Relaxed structures: P63/mmc Co(0001) on Cmc21 MoP2(111)

12 cells of Co(0001) on 2 of MoP2(111), with [1-210] along [11-2]; the film is strained by +4.5% and +2.8% in the plane and −4.0% along its normal. The learned potential PET-MAD placed the film on the substrate, for up to three pairs of terminations. DFT then relaxed up to 6 Å on each side of the interface, with the rest of the substrate held and the rest of the film rigid, and the same atoms of each slab alone.

The interface (Co72Mo20P40), relaxed in r2SCAN+rVV10:
132
Lattice="-4.9529 5.8416 0 -6.6669 -5.8416 0 0 0 36" pbc="T T F"
P -8.606 1.026 6.514
P -2.796 1.026 6.514
Mo -9.349 -2.578 7.072
Mo -3.539 -2.578 7.072
P -7.247 -1.359 7.351
P -10.126 -0.278 7.411
P -4.316 -0.278 7.411
P -6.39 4.483 7.351
Mo -7.38 -4.933 7.755
P -5.829 -2.984 7.793
Mo -6.523 0.909 7.755
P -4.972 2.858 7.793
P -8.725 -3.339 9.133
P -7.868 2.503 9.133
Mo -8.54 -0.883 9.461
Mo -2.73 -0.883 9.461
P -6.345 0.139 9.991
P -0.535 0.139 9.991
P -9.29 1.331 10.249
P -3.48 1.331 10.249
Mo -6.524 -3.311 10.264
Mo -5.667 2.531 10.264
P -4.935 -1.422 10.468
P -4.078 4.42 10.468
P -7.841 -1.753 11.662
P -2.031 -1.753 11.662
Mo -7.672 0.7 12.033
Mo -1.862 0.7 12.033
P -6.35 -4.103 12.6
P -5.493 1.738 12.6
P -3.444 -2.889 12.821
Mo -5.662 -1.726 12.845
P -2.587 2.952 12.821
Mo -4.805 4.115 12.845
P -9.89 0.187 13.077
P -4.08 0.187 13.077
P -6.981 -0.182 14.257
P -1.174 -0.183 14.254
Mo -7.659 -3.582 14.613
Mo -6.806 2.258 14.62
P -5.49 -2.53 15.201
P -4.636 3.307 15.196
P -8.386 -1.339 15.429
P -2.586 -1.348 15.418
Mo -10.62 -0.189 15.441
Mo -4.814 -0.174 15.451
P -9.035 1.717 15.59
P -3.211 1.727 15.598
P -6.942 -4.406 16.886
P -6.077 1.437 16.903
Mo -6.817 -2.001 17.214
Mo -5.98 3.818 17.23
P -10.512 -0.948 17.916
P -4.711 -0.905 17.948
P -1.776 0.218 17.877
Mo -9.697 1.394 17.901
Mo -3.853 1.43 17.906
P -7.602 0.26 17.961
P -3.272 -2.547 18.148
P -8.971 -2.539 18.192
Co -9.162 -0.734 19.771
Co -6.497 -0.464 19.779
Co -5.7 2.052 19.773
Co -4.97 -2.448 19.856
Co -4.971 4.49 19.919
Co -7.468 -2.77 19.971
Co -2.321 -1.893 20.018
Co -1.725 0.609 20.03
Co -8.15 1.53 19.979
Co -5.981 -4.797 20.067
Co -4.136 0.03 20.054
Co -3.286 2.593 20.124
Co -6.306 -1.843 21.826
Co -7.973 0.048 21.799
Co -5.56 0.593 21.827
Co -7.236 -4.219 21.933
Co -4.689 -3.816 21.863
Co -8.816 -2.27 21.907
Co -3.828 -1.418 21.883
Co -1.343 -0.799 21.911
Co -10.457 -0.42 21.866
Co -7.138 2.514 21.88
Co -4.762 3.054 21.877
Co -3.085 1.094 21.956
Co -8.184 1.501 23.846
Co -5.746 -4.832 23.864
Co -7.379 -2.854 23.888
Co -4.91 -2.415 23.884
Co -2.397 -1.925 23.871
Co -9.03 -0.886 23.903
Co -6.539 -0.44 23.871
Co -4.056 0.009 23.874
Co -1.566 0.521 23.906
Co -5.655 1.976 23.902
Co -3.176 2.502 23.877
Co -4.854 4.425 23.891
Co -7.13 -4.31 25.82
Co -4.638 -3.824 25.82
Co -8.781 -2.363 25.82
Co -6.289 -1.876 25.82
Co -3.797 -1.39 25.82
Co -1.305 -0.903 25.82
Co -10.432 -0.416 25.82
Co -7.94 0.071 25.82
Co -5.448 0.558 25.82
Co -2.956 1.044 25.82
Co -7.099 2.505 25.82
Co -4.607 2.992 25.82
Co -5.749 -4.797 27.741
Co -7.4 -2.85 27.741
Co -4.908 -2.363 27.741
Co -2.416 -1.876 27.741
Co -9.051 -0.903 27.741
Co -6.559 -0.416 27.741
Co -4.067 0.071 27.741
Co -1.575 0.558 27.741
Co -8.21 1.531 27.741
Co -5.718 2.018 27.741
Co -3.226 2.505 27.741
Co -4.877 4.452 27.741
Co -7.13 -4.31 29.663
Co -4.638 -3.824 29.663
Co -8.781 -2.363 29.663
Co -6.289 -1.876 29.663
Co -3.797 -1.39 29.663
Co -1.305 -0.903 29.663
Co -10.432 -0.416 29.663
Co -7.94 0.071 29.663
Co -5.448 0.558 29.663
Co -2.956 1.044 29.663
Co -7.099 2.505 29.663
Co -4.607 2.992 29.663

The strained slab of P63/mmc Co(0001) alone (Co72), relaxed in r2SCAN+rVV10:
72
Lattice="-4.9529 5.8416 0 -6.6669 -5.8416 0 0 0 23.04" pbc="T T F"
Co -5.676 -4.893 6.679
Co -7.327 -2.945 6.679
Co -4.835 -2.459 6.679
Co -2.343 -1.972 6.679
Co -8.978 -0.998 6.679
Co -6.486 -0.511 6.679
Co -3.994 -0.025 6.679
Co -1.501 0.462 6.679
Co -8.137 1.436 6.679
Co -5.645 1.923 6.679
Co -3.152 2.409 6.679
Co -4.803 4.357 6.679
Co -7.082 -4.394 8.549
Co -4.59 -3.907 8.549
Co -8.733 -2.447 8.549
Co -6.241 -1.96 8.549
Co -3.748 -1.473 8.549
Co -1.256 -0.987 8.549
Co -10.384 -0.5 8.549
Co -7.892 -0.013 8.549
Co -5.399 0.474 8.549
Co -2.907 0.961 8.549
Co -7.05 2.421 8.549
Co -4.558 2.908 8.549
Co -5.67 -4.904 10.56
Co -7.321 -2.957 10.56
Co -4.829 -2.47 10.56
Co -2.336 -1.984 10.56
Co -8.972 -1.01 10.56
Co -6.48 -0.523 10.56
Co -3.987 -0.036 10.56
Co -1.495 0.45 10.56
Co -8.131 1.424 10.56
Co -5.639 1.911 10.56
Co -3.146 2.398 10.56
Co -4.797 4.345 10.56
Co -7.066 -4.402 12.481
Co -4.574 -3.916 12.481
Co -8.717 -2.455 12.481
Co -6.224 -1.968 12.481
Co -3.732 -1.482 12.481
Co -1.24 -0.995 12.481
Co -10.368 -0.508 12.481
Co -7.876 -0.021 12.481
Co -5.383 0.466 12.481
Co -2.891 0.952 12.481
Co -7.034 2.413 12.481
Co -4.542 2.9 12.481
Co -5.685 -4.889 14.402
Co -7.336 -2.942 14.402
Co -4.843 -2.455 14.402
Co -2.351 -1.968 14.402
Co -8.987 -0.995 14.402
Co -6.494 -0.508 14.402
Co -4.002 -0.021 14.402
Co -1.51 0.466 14.402
Co -8.145 1.439 14.402
Co -5.653 1.926 14.402
Co -3.161 2.413 14.402
Co -4.812 4.36 14.402
Co -7.066 -4.402 16.323
Co -4.574 -3.916 16.323
Co -8.717 -2.455 16.323
Co -6.224 -1.968 16.323
Co -3.732 -1.482 16.323
Co -1.24 -0.995 16.323
Co -10.368 -0.508 16.323
Co -7.876 -0.021 16.323
Co -5.383 0.466 16.323
Co -2.891 0.952 16.323
Co -7.034 2.413 16.323
Co -4.542 2.9 16.323
